Relaxed structures from a DFT study of In on Zn's site at the I2 stacking fault on (0001) in ZnO (P63mc)

They can include metastable forms and reference structures, such as a clean host or a free molecule. Learned potentials proposed many of the starting structures, and made any amorphous part.

A guest at one site (InO120Zn119, charge +1), relaxed in r2SCAN:
240
Lattice="9.7068 -5.6042 0 0 11.2085 0 -1.6178 -0.934 26.0828" pbc="T T T"
Zn 0.001 0 -0.001
Zn 3.235 0 -0.002
Zn 1.618 2.802 -0.002
O 4.854 -2.801 1.973
O 8.091 -2.803 1.974
O 0.001 0.001 1.976
O 3.235 0.001 1.976
O 6.471 0 1.973
O 1.618 2.802 1.976
O 4.852 2.801 1.973
O 8.089 2.803 1.974
O 0.001 5.605 1.973
O 3.235 5.605 1.973
O 6.472 5.604 1.974
O 1.618 8.409 1.974
Zn 6.472 -3.736 2.592
Zn 1.618 -0.933 2.599
Zn 4.853 -0.933 2.596
Zn 8.09 -0.934 2.592
Zn 0.001 1.868 2.599
Zn 3.235 1.868 2.598
Zn 6.471 1.868 2.592
Zn 1.618 4.67 2.596
Zn 4.853 4.67 2.592
Zn 8.09 4.671 2.596
Zn 0.001 7.473 2.592
Zn 3.236 7.473 2.592
O 6.473 -3.735 4.573
O 1.618 -0.932 4.582
O 4.854 -0.933 4.578
O 8.09 -0.934 4.573
O 0.002 1.868 4.582
O 3.235 1.868 4.581
O 6.47 1.869 4.573
O 1.619 4.67 4.578
O 4.853 4.67 4.573
O 8.09 4.671 4.579
O 0.001 7.474 4.573
O 3.236 7.474 4.573
Zn 4.855 -2.804 5.187
Zn 8.089 -2.801 5.191
Zn 0 0 5.196
Zn 3.237 0 5.196
Zn 6.474 0.001 5.187
Zn 1.619 2.804 5.196
Zn 4.855 2.804 5.191
Zn 8.089 2.801 5.187
Zn -0.001 5.607 5.187
Zn 3.238 5.607 5.187
Zn 6.469 5.606 5.187
Zn 1.619 8.406 5.191
O 4.857 -2.807 7.171
O 8.09 -2.801 7.177
O -0.003 -0.001 7.187
O 3.239 -0.001 7.186
O 6.478 0.001 7.171
O 1.618 2.807 7.186
O 4.854 2.803 7.177
O 8.086 2.797 7.171
O -0.003 5.611 7.171
O 3.239 5.611 7.171
O 6.465 5.605 7.171
O 1.618 8.408 7.177
Zn 6.474 -3.739 7.789
Zn 1.618 -0.937 7.784
Zn 4.867 -0.941 7.772
Zn 8.093 -0.933 7.789
Zn -0.003 1.871 7.784
Zn 3.24 1.871 7.784
Zn 6.47 1.866 7.789
Zn 1.618 4.686 7.772
Zn 4.85 4.671 7.789
Zn 8.077 4.664 7.772
Zn -0.001 7.476 7.789
Zn 3.238 7.476 7.789
O 6.483 -3.744 9.776
O 1.618 -0.925 9.784
O 4.879 -0.947 9.761
O 8.102 -0.938 9.776
O 0.007 1.866 9.784
O 3.229 1.865 9.784
O 6.461 1.86 9.775
O 1.618 4.7 9.761
O 4.841 4.666 9.775
O 8.065 4.657 9.761
O -0.002 7.487 9.775
O 3.238 7.487 9.775
Zn -0.033 -0.018 10.323
Zn 3.269 -0.018 10.323
Zn 1.618 2.842 10.323
Zn 4.868 -2.811 10.39
Zn 8.09 -2.802 10.395
Zn 6.487 -0.006 10.39
Zn 4.853 2.802 10.395
Zn 8.076 2.793 10.39
Zn -0.001 5.622 10.39
Zn 3.238 5.622 10.39
Zn 6.457 5.598 10.39
Zn 1.618 8.409 10.395
O 4.88 -2.811 12.379
O 8.106 -2.811 12.388
O -0.072 -0.041 12.356
O 3.309 -0.041 12.356
O 6.493 -0.016 12.379
O 4.838 2.793 12.388
O 8.064 2.793 12.379
O 1.619 2.887 12.356
O 0.005 5.632 12.379
O 3.232 5.632 12.379
O 6.45 5.588 12.379
O 1.619 8.426 12.388
Zn 8.017 -4.664 13.03
Zn 3.268 -1.933 13.03
Zn 6.485 -1.874 13.027
In 1.618 0.935 13.01
Zn 4.927 0.94 13.03
Zn 8.09 0.935 13.027
Zn 6.46 3.73 13.027
Zn -0.04 3.797 13.03
Zn 3.278 3.797 13.03
Zn 4.854 6.539 13.027
Zn 1.619 6.553 13.027
Zn -0.031 9.276 13.03
O 8.095 -4.672 15
O 3.236 -1.863 15.001
O 6.476 -1.87 15.004
O 4.85 0.932 15.001
O 8.09 0.934 15.004
O 0.005 3.733 15.001
O 3.233 3.734 15.001
O 6.469 3.734 15.004
O 1.619 6.543 15.004
O 4.855 6.538 15.004
O 0.002 9.345 15
O 1.619 0.934 15.079
Zn 6.468 -3.736 15.654
Zn 1.619 -0.986 15.699
Zn 4.861 -0.938 15.653
Zn 8.088 -0.93 15.654
Zn -0.044 1.894 15.699
Zn 3.282 1.894 15.699
Zn 6.477 1.868 15.654
Zn 1.619 4.678 15.653
Zn 4.857 4.674 15.654
Zn 8.084 4.667 15.653
Zn -0.001 7.468 15.654
Zn 3.239 7.468 15.654
O 6.474 -3.738 17.618
O 1.619 -0.937 17.644
O 4.855 -0.935 17.618
O 8.093 -0.935 17.618
O -0.001 1.869 17.644
O 3.24 1.869 17.644
O 6.471 1.866 17.618
O 1.619 4.67 17.618
O 4.853 4.669 17.618
O 8.09 4.67 17.618
O 0.001 7.474 17.618
O 3.237 7.474 17.618
Zn 8.083 -4.676 18.277
Zn 3.246 -1.872 18.277
Zn 6.475 -1.87 18.264
Zn 1.619 0.934 18.281
Zn 4.863 0.928 18.277
Zn 8.09 0.934 18.264
Zn 0.002 3.746 18.277
Zn 3.236 3.746 18.277
Zn 6.471 3.735 18.264
Zn 1.619 6.54 18.264
Zn 4.855 6.538 18.264
Zn -0.007 9.336 18.277
O 8.088 -4.672 20.239
O 3.238 -1.869 20.24
O 6.472 -1.869 20.231
O 1.619 0.933 20.243
O 4.856 0.932 20.24
O 8.09 0.933 20.231
O 0.001 3.737 20.24
O 3.236 3.737 20.24
O 6.472 3.736 20.23
O 1.619 6.538 20.231
O 4.854 6.538 20.231
O -0.001 9.339 20.239
Zn 6.47 -3.735 20.875
Zn 1.619 -0.936 20.878
Zn 4.857 -0.936 20.879
Zn 8.088 -0.933 20.875
Zn -0.001 1.868 20.878
Zn 3.238 1.868 20.878
Zn 6.474 1.869 20.875
Zn 1.619 4.672 20.879
Zn 4.857 4.671 20.875
Zn 8.088 4.668 20.879
Zn 0.001 7.469 20.875
Zn 3.237 7.469 20.875
O 6.471 -3.737 22.844
O 1.618 -0.935 22.846
O 4.854 -0.935 22.847
O 8.089 -0.934 22.844
O 0 1.868 22.846
O 3.236 1.868 22.847
O 6.472 1.868 22.844
O 1.618 4.67 22.847
O 4.854 4.67 22.844
O 8.089 4.669 22.846
O 0 7.471 22.844
O 3.236 7.471 22.844
Zn 8.089 -4.671 23.479
Zn 3.236 -1.869 23.479
Zn 6.472 -1.869 23.48
Zn 1.618 0.933 23.479
Zn 4.854 0.934 23.479
Zn 8.089 0.933 23.479
Zn 0 3.736 23.479
Zn 3.236 3.736 23.479
Zn 6.471 3.735 23.48
Zn 1.618 6.539 23.48
Zn 4.854 6.538 23.479
Zn 0 9.339 23.479
O 8.09 -4.671 25.452
O 3.235 -1.868 25.452
O 6.472 -1.869 25.453
O 1.617 0.934 25.452
O 4.854 0.934 25.452
O 8.089 0.934 25.452
O 0 3.735 25.452
O 3.236 3.736 25.452
O 6.472 3.736 25.453
O 1.618 6.539 25.453
O 4.854 6.538 25.452
O 0 9.341 25.452
Zn 3.236 -3.736 26.079
Zn 6.472 -3.737 26.08
Zn 4.853 -0.934 26.079
Zn 3.235 1.868 26.079
Zn 6.471 1.868 26.079
Zn -1.617 4.67 26.079
Zn 1.618 4.67 26.079
Zn 4.854 4.67 26.079
Zn 0 7.473 26.08

A guest at one site (InO120Zn119, charge +1), relaxed in r2SCAN:
240
Lattice="9.7068 -5.6042 0 0 11.2085 0 -1.6178 -0.934 26.0828" pbc="T T T"
Zn 0 0 0
O 4.854 -2.803 1.964
O 8.093 -2.805 1.975
O -0.001 0 1.984
O 3.23 -0.003 1.975
O 6.471 0 1.965
O 1.612 2.8 1.975
O 4.851 2.801 1.964
O 8.088 2.807 1.975
O -0.001 5.606 1.964
O 3.235 5.604 1.965
O 6.475 5.601 1.975
O 1.618 8.412 1.975
Zn 6.47 -3.736 2.58
Zn 1.615 -0.933 2.604
Zn 4.854 -0.936 2.579
Zn 8.089 -0.932 2.579
Zn -0.001 1.865 2.604
Zn 3.236 1.868 2.58
Zn 6.469 1.868 2.579
Zn 1.616 4.672 2.579
Zn 4.852 4.668 2.579
Zn 8.091 4.671 2.604
Zn -0.001 7.471 2.58
Zn 3.237 7.472 2.579
O 6.469 -3.735 4.565
O 1.612 -0.931 4.597
O 4.855 -0.937 4.563
O 8.09 -0.932 4.563
O 0 1.862 4.597
O 3.237 1.869 4.565
O 6.468 1.867 4.563
O 1.616 4.673 4.563
O 4.851 4.667 4.563
O 8.094 4.673 4.597
O 0 7.469 4.565
O 3.238 7.471 4.563
Zn 4.852 -2.802 5.18
Zn 8.079 -2.795 5.173
Zn 0 -0.001 5.219
Zn 3.247 0.004 5.173
Zn 6.471 -0.001 5.175
Zn 1.627 2.809 5.173
Zn 4.854 2.802 5.18
Zn 8.087 2.789 5.173
Zn 0 5.603 5.18
Zn 3.235 5.604 5.175
Zn 6.459 5.609 5.173
Zn 1.619 8.393 5.173
O 4.854 -2.804 7.166
O 8.075 -2.791 7.164
O 0 -0.001 7.25
O 3.253 0.005 7.164
O 6.471 -0.001 7.159
O 1.632 2.813 7.164
O 4.853 2.801 7.166
O 8.086 2.783 7.164
O 0 5.604 7.166
O 3.236 5.603 7.159
O 6.454 5.609 7.164
O 1.621 8.387 7.164
Zn 1.66 -0.96 7.725
Zn 0 1.916 7.725
Zn 8.046 4.645 7.725
Zn 6.467 -3.735 7.787
Zn 4.866 -0.94 7.782
Zn 8.087 -0.921 7.782
Zn 3.24 1.869 7.787
Zn 6.46 1.858 7.782
Zn 1.62 4.683 7.782
Zn 4.84 4.664 7.782
Zn 0 7.466 7.787
Zn 3.246 7.462 7.782
O 1.698 -0.981 9.748
O 0 1.959 9.748
O 8.01 4.623 9.748
O 6.489 -3.747 9.774
O 4.877 -0.952 9.765
O 8.092 -0.907 9.765
O 3.219 1.857 9.773
O 6.445 1.856 9.765
O 1.615 4.697 9.765
O 4.831 4.652 9.765
O 0 7.491 9.774
O 3.262 7.46 9.765
Zn 4.866 -2.81 10.412
Zn 8.047 -2.741 10.419
In 0 -0.001 10.372
Zn 3.311 0.005 10.419
Zn 6.472 -0.001 10.415
Zn 8.057 2.733 10.419
Zn 4.841 2.794 10.411
Zn 1.661 2.863 10.419
Zn 0 5.617 10.412
Zn 3.236 5.603 10.415
Zn 6.397 5.609 10.419
Zn 1.65 8.337 10.419
O 4.857 -2.805 12.388
O 8.092 -2.805 12.388
O 0 -0.001 12.447
O 3.233 -0.002 12.388
O 6.472 -0.001 12.391
O 1.616 2.799 12.388
O 4.85 2.799 12.388
O 8.09 2.804 12.388
O 0 5.607 12.388
O 3.236 5.603 12.391
O 6.474 5.602 12.388
O 1.618 8.408 12.388
Zn 3.243 -1.873 13.039
Zn 6.468 -1.865 13.043
Zn 4.859 0.935 13.043
Zn 8.088 0.928 13.043
Zn 0 3.743 13.04
Zn 3.24 3.739 13.043
Zn 6.465 3.731 13.039
Zn 1.62 6.532 13.043
Zn 4.849 6.539 13.043
Zn 8.049 -4.647 13.081
Zn 1.659 0.957 13.081
Zn 0.001 9.292 13.081
O 8.088 -4.67 15.031
O 3.236 -1.868 15.009
O 6.472 -1.869 15.011
O 1.62 0.935 15.031
O 4.853 0.934 15.011
O 8.09 0.935 15.011
O 0 3.736 15.009
O 3.235 3.735 15.012
O 6.472 3.736 15.009
O 1.618 6.539 15.011
O 4.855 6.538 15.011
O 0 9.338 15.031
Zn 6.464 -3.732 15.67
Zn 1.624 -0.937 15.67
Zn 4.854 -0.934 15.658
Zn 8.089 -0.934 15.658
Zn 0 1.875 15.67
Zn 3.244 1.873 15.67
Zn 6.471 1.868 15.658
Zn 1.618 4.67 15.659
Zn 4.854 4.67 15.658
Zn 8.084 4.667 15.67
Zn 0 7.463 15.67
Zn 3.236 7.472 15.658
O 6.47 -3.735 17.632
O 1.619 -0.934 17.633
O 4.854 -0.934 17.625
O 8.089 -0.934 17.625
O 0 1.869 17.633
O 3.237 1.869 17.632
O 6.471 1.868 17.624
O 1.618 4.671 17.625
O 4.853 4.67 17.624
O 8.088 4.67 17.632
O 0 7.471 17.632
O 3.236 7.473 17.624
Zn 8.088 -4.67 18.271
Zn 3.238 -1.869 18.27
Zn 6.472 -1.866 18.269
Zn 1.618 0.935 18.271
Zn 4.855 0.933 18.269
Zn 8.087 0.933 18.269
Zn 0 3.739 18.27
Zn 3.235 3.739 18.269
Zn 6.469 3.735 18.269
Zn 1.62 6.538 18.269
Zn 4.852 6.537 18.269
Zn 0 9.34 18.271
O 8.089 -4.67 20.239
O 3.236 -1.868 20.239
O 6.472 -1.867 20.238
O 1.618 0.935 20.24
O 4.854 0.935 20.238
O 8.089 0.935 20.238
O 0 3.738 20.239
O 3.236 3.737 20.238
O 6.471 3.737 20.238
O 1.619 6.539 20.238
O 4.853 6.539 20.238
O 0 9.341 20.239
Zn 6.471 -3.735 20.872
Zn 1.618 -0.934 20.873
Zn 4.854 -0.933 20.873
Zn 8.089 -0.933 20.874
Zn 0 1.869 20.873
Zn 3.236 1.869 20.872
Zn 6.472 1.869 20.873
Zn 1.618 4.671 20.873
Zn 4.854 4.671 20.873
Zn 8.089 4.671 20.873
Zn 0 7.473 20.872
Zn 3.236 7.473 20.874
O 6.471 -3.736 22.845
O 1.617 -0.934 22.846
O 4.853 -0.933 22.846
O 8.089 -0.933 22.847
O -0.001 1.868 22.846
O 3.235 1.868 22.846
O 6.471 1.87 22.846
O 1.618 4.671 22.846
O 4.854 4.671 22.846
O 8.089 4.671 22.846
O -0.001 7.474 22.845
O 3.236 7.472 22.847
Zn 8.089 -4.671 23.475
Zn 3.234 -1.867 23.472
Zn 6.471 -1.869 23.472
Zn 1.617 0.934 23.474
Zn 4.854 0.935 23.472
Zn 8.089 0.936 23.475
Zn 0 3.736 23.472
Zn 3.236 3.737 23.472
Zn 6.472 3.737 23.476
Zn 1.616 6.539 23.472
Zn 4.854 6.538 23.475
Zn -0.001 9.341 23.475
O 3.233 -1.866 25.45
O 6.471 -1.87 25.45
O 4.855 0.936 25.45
O 0 3.734 25.45
O 3.237 3.738 25.45
O 1.615 6.54 25.45
O 8.088 -4.673 25.453
O 1.616 0.933 25.452
O 8.089 0.937 25.453
O 6.473 3.738 25.453
O 4.855 6.538 25.453
O -0.003 9.342 25.453
Zn 6.473 -3.737 26.075
Zn 1.615 -0.935 26.075
Zn 4.853 -0.934 26.067
Zn 8.089 -0.934 26.066
Zn -0.003 1.867 26.075
Zn 3.235 1.868 26.066
Zn 6.471 1.871 26.075
Zn 1.617 4.671 26.067
Zn 4.855 4.669 26.075
Zn -0.001 7.475 26.075
Zn 3.235 7.473 26.066

A guest at one site (InO120Zn119, charge +1), relaxed in r2SCAN:
240
Lattice="9.7068 -5.6042 0 0 11.2085 0 -1.6178 -0.934 26.0828" pbc="T T T"
Zn 4.854 -2.802 0.005
Zn 8.09 -2.802 0.004
Zn 0.001 0.001 0.005
Zn 3.236 -0.001 0.004
Zn 6.473 -0.001 0.004
Zn 1.617 2.802 0.004
Zn 4.854 2.802 0.003
Zn 8.091 2.802 0.003
Zn 0 5.605 0.005
Zn 3.236 5.606 0.003
Zn 6.472 5.605 0.003
Zn 1.619 8.407 0.004
O 4.854 -2.802 1.977
O 8.09 -2.802 1.976
O 0.001 0.001 1.977
O 3.236 0 1.976
O 6.472 0 1.976
O 1.618 2.803 1.976
O 4.854 2.803 1.976
O 8.09 2.803 1.976
O 0 5.605 1.977
O 3.236 5.605 1.976
O 6.472 5.605 1.976
O 1.619 8.407 1.976
Zn 6.472 -3.736 2.603
Zn 1.618 -0.933 2.604
Zn 4.854 -0.933 2.604
Zn 8.09 -0.934 2.604
Zn 0.001 1.869 2.604
Zn 3.236 1.869 2.603
Zn 6.472 1.868 2.603
Zn 1.619 4.671 2.604
Zn 4.854 4.671 2.603
Zn 8.089 4.671 2.603
Zn 0.001 7.473 2.603
Zn 3.236 7.473 2.604
O 6.472 -3.735 4.579
O 1.619 -0.933 4.581
O 4.854 -0.933 4.58
O 8.09 -0.934 4.581
O 0.001 1.868 4.581
O 3.236 1.869 4.58
O 6.472 1.868 4.58
O 1.619 4.671 4.58
O 4.854 4.671 4.58
O 8.089 4.671 4.58
O 0.001 7.473 4.579
O 3.236 7.474 4.581
Zn 4.855 -2.801 5.2
Zn 8.089 -2.802 5.201
Zn 0 0 5.202
Zn 3.237 0.001 5.201
Zn 6.472 0.001 5.201
Zn 1.619 2.803 5.201
Zn 4.854 2.803 5.201
Zn 8.09 2.802 5.2
Zn 0.001 5.606 5.2
Zn 3.237 5.605 5.201
Zn 6.471 5.605 5.2
Zn 1.618 8.407 5.201
O 4.856 -2.801 7.181
O 8.089 -2.804 7.181
O -0.001 -0.001 7.183
O 3.236 0.001 7.183
O 6.474 -0.001 7.183
O 1.619 2.802 7.183
O 4.854 2.802 7.183
O 8.09 2.8 7.181
O 0.002 5.606 7.181
O 3.236 5.607 7.183
O 6.47 5.606 7.181
O 1.616 8.408 7.181
Zn 6.472 -3.736 7.8
Zn 1.618 -0.934 7.795
Zn 4.855 -0.934 7.795
Zn 8.093 -0.936 7.793
Zn 0 1.868 7.795
Zn 3.236 1.868 7.798
Zn 6.472 1.868 7.795
Zn 1.619 4.671 7.795
Zn 4.854 4.671 7.795
Zn 8.086 4.668 7.793
Zn 0 7.473 7.8
Zn 3.236 7.477 7.793
O 6.472 -3.736 9.785
O 1.617 -0.931 9.781
O 4.855 -0.931 9.781
O 8.1 -0.94 9.777
O 0.003 1.865 9.781
O 3.236 1.868 9.785
O 6.47 1.865 9.781
O 1.622 4.67 9.781
O 4.851 4.669 9.781
O 8.079 4.664 9.777
O 0 7.472 9.785
O 3.236 7.484 9.777
Zn 4.855 -2.798 10.397
Zn 8.092 -2.806 10.397
Zn -0.011 -0.007 10.378
Zn 3.236 -0.003 10.388
Zn 6.484 -0.007 10.378
Zn 1.616 2.803 10.388
Zn 4.856 2.803 10.388
Zn 8.087 2.799 10.397
Zn 0.005 5.603 10.397
Zn 3.236 5.618 10.378
Zn 6.468 5.603 10.397
Zn 1.617 8.41 10.397
O 4.855 -2.788 12.389
O 8.101 -2.811 12.389
O -0.024 -0.014 12.373
O 3.236 0.007 12.394
O 6.496 -0.014 12.373
O 1.625 2.798 12.394
O 4.847 2.798 12.394
O 8.078 2.794 12.389
O 0.013 5.598 12.389
O 3.236 5.632 12.373
O 6.459 5.598 12.389
O 1.617 8.42 12.389
Zn 1.586 0.915 12.937
Zn 4.886 0.915 12.937
Zn 3.236 3.774 12.936
Zn 8.075 -4.677 13.003
Zn 3.236 -1.866 13.011
Zn 6.485 -1.878 13.003
Zn 8.104 0.927 13.003
Zn 0.003 3.735 13.011
Zn 6.47 3.735 13.011
Zn 1.617 6.555 13.003
Zn 4.855 6.555 13.003
Zn -0.013 9.331 13.003
O 8.068 -4.688 14.992
O 6.498 -1.878 14.992
O 3.236 -1.848 15.004
O 1.547 0.893 14.968
O 4.925 0.893 14.968
O 8.111 0.916 14.992
O 0.019 3.725 15.004
O 6.454 3.725 15.004
O 3.236 3.818 14.968
O 1.623 6.565 14.992
O 4.849 6.565 14.992
O -0.025 9.33 14.992
Zn 6.472 -3.737 15.638
Zn 1.585 -0.998 15.643
Zn 4.887 -0.998 15.643
Zn 8.103 -0.942 15.639
Zn -0.071 1.87 15.643
In 3.236 1.868 15.626
Zn 6.543 1.87 15.643
Zn 1.58 4.73 15.643
Zn 4.892 4.73 15.643
Zn 8.076 4.662 15.639
Zn 0 7.472 15.639
Zn 3.236 7.487 15.639
O 6.472 -3.737 17.61
O 1.619 -0.93 17.609
O 4.853 -0.93 17.609
O 8.092 -0.936 17.611
O 0.005 1.865 17.609
O 6.467 1.865 17.609
O 1.622 4.667 17.609
O 4.85 4.667 17.609
O 8.087 4.668 17.611
O 0 7.472 17.61
O 3.236 7.474 17.611
O 3.236 1.868 17.69
Zn 8.083 -4.674 18.259
Zn 3.236 -1.87 18.261
Zn 6.477 -1.873 18.259
Zn 1.573 0.907 18.31
Zn 4.899 0.907 18.31
Zn 8.095 0.93 18.26
Zn -0.001 3.736 18.261
Zn 6.473 3.736 18.262
Zn 3.236 3.788 18.311
Zn 1.618 6.544 18.26
Zn 4.854 6.544 18.259
Zn -0.005 9.336 18.26
O 8.091 -4.67 20.224
O 3.236 -1.867 20.226
O 6.471 -1.868 20.224
O 8.088 0.934 20.224
O 0.002 3.735 20.226
O 6.471 3.735 20.226
O 1.618 6.536 20.224
O 4.854 6.536 20.224
O 0.002 9.341 20.224
O 1.616 0.932 20.253
O 4.856 0.932 20.253
O 3.236 3.739 20.254
Zn 6.472 -3.737 20.87
Zn 1.618 -0.945 20.885
Zn 4.854 -0.945 20.885
Zn 8.089 -0.934 20.871
Zn -0.008 1.873 20.885
Zn 3.236 1.868 20.891
Zn 6.481 1.873 20.886
Zn 1.61 4.675 20.886
Zn 4.863 4.675 20.886
Zn 8.091 4.67 20.871
Zn 0.001 7.472 20.871
Zn 3.236 7.471 20.871
O 6.472 -3.736 22.837
O 1.618 -0.936 22.847
O 4.854 -0.936 22.847
O 8.09 -0.934 22.837
O -0.001 1.869 22.847
O 6.474 1.869 22.848
O 1.617 4.671 22.848
O 4.856 4.671 22.848
O 8.089 4.67 22.837
O 0 7.472 22.837
O 3.236 7.472 22.837
O 3.236 1.868 22.852
Zn 8.087 -4.672 23.483
Zn 3.236 -1.871 23.486
Zn 6.475 -1.87 23.483
Zn 1.616 0.933 23.486
Zn 4.856 0.933 23.486
Zn 8.092 0.932 23.483
Zn -0.002 3.737 23.486
Zn 3.236 3.738 23.486
Zn 6.474 3.737 23.486
Zn 1.618 6.541 23.483
Zn 4.854 6.541 23.483
Zn -0.002 9.339 23.483
O 8.089 -4.67 25.451
O 3.236 -1.869 25.454
O 6.473 -1.868 25.451
O 1.618 0.934 25.454
O 4.855 0.934 25.454
O 8.091 0.934 25.451
O 0 3.737 25.454
O 3.236 3.737 25.454
O 6.473 3.737 25.454
O 1.618 6.54 25.451
O 4.854 6.54 25.451
O 0 9.34 25.451
